Relaxed crystal structures

RhPd (P-3m1), relaxed in r2SCAN:
{"group": "P-3m1", "cell": {"a": 2.753, "c": 8.925}, "sites": [["Rh", "2d", "1/3", "2/3", 0.1195], ["Pd", "2d", "1/3", "2/3", 0.6297]]}
